Crystal record: Nb4SiBi2 (I4/mcm)

The starting structure is a guess, made by putting other elements into another crystal's structure, and relaxing or resizing it with learned potentials.

How was it computed?
We optimised the atoms and lattice with plane-wave r2SCAN in our DFT code, keeping the symmetry. We then ran the hybrid HSE06 (our DFT code) on the result. For comparison we relaxed it with PBEsol (our DFT code).

Computing times, on virtual CPUs of a shared AMD EPYC server
Method | k-points | One run
r2SCAN (our DFT code) | 7×7×7 | 1.8 min on 1 CPU
r2SCAN (VASP) | 7×7×7 | not given
PBEsol (our DFT code) | 7×7×7 | 90 s on 1 CPU
r2SCAN+SOC (our DFT code) | 7×7×7 | 3.8 min on 4 CPUs
HSE06 (our DFT code) | 7×7×7 | 2.6 min on 16 CPUs
HSE12s (our DFT code) | 7×7×7 | 2.5 min on 16 CPUs
One run is the wall time to compute the 14-atom cell from scratch, at fixed geometry with those k-points, plus any analysis of its bands, orbitals and charges, which differs between methods.

HSE06 tends to make a metal's bands too wide and its moments too large, so a GGA is often nearer to measurement. The density of states is a broadened average over interpolated bands, and can be 20% or more from the value at the Fermi level itself.

Where are the atoms?
The crystal is tetragonal (I4/mcm). Its primitive cell in extended XYZ format, in Å:
14
Lattice="-5.3253 5.3253 2.4669 5.3253 -5.3253 2.4669 5.3253 5.3253 -2.4669" pbc="T T T"
Si 0 0 3.7
Si 0 0 1.233
Nb 0.901 2.12 2.467
Nb 4.425 3.205 0
Nb 3.205 6.226 0
Nb 2.12 -0.901 2.467
Nb 0.901 8.53 0
Nb 4.425 -3.205 2.467
Nb 3.205 4.425 2.467
Nb 2.12 0.901 0
Bi 6.787 1.462 0
Bi -1.462 3.863 2.467
Bi 3.863 1.462 2.467
Bi 1.462 3.863 0

What does the calculation predict?
Property | Method and value
Formation energy (eV/atom) | r2SCAN gives −0.321, PBEsol gives −0.314
Volume per atom (Å³) | r2SCAN gives 19.99, PBEsol gives 19.42
Bulk modulus (GPa) | PBEsol gives 126
Density of states within 0.4 eV of E_F (states/eV per atom) | r2SCAN gives 0.55, HSE06 gives 0.47, PBEsol gives 0.58
Shear modulus (GPa) | PBEsol gives 75
Debye temperature from elasticity (K) | PBEsol gives 337

It has no band gap in r2SCAN, and the states at the Fermi level are mainly Nb d. It has none in HSE06 or HSE12s either.

What is known of its stability?
At 0 K, PBEsol finds no imaginary vibration at the zone centre, though the machine-learned potential PET-OMat-S finds a vibration that is very soft or unstable.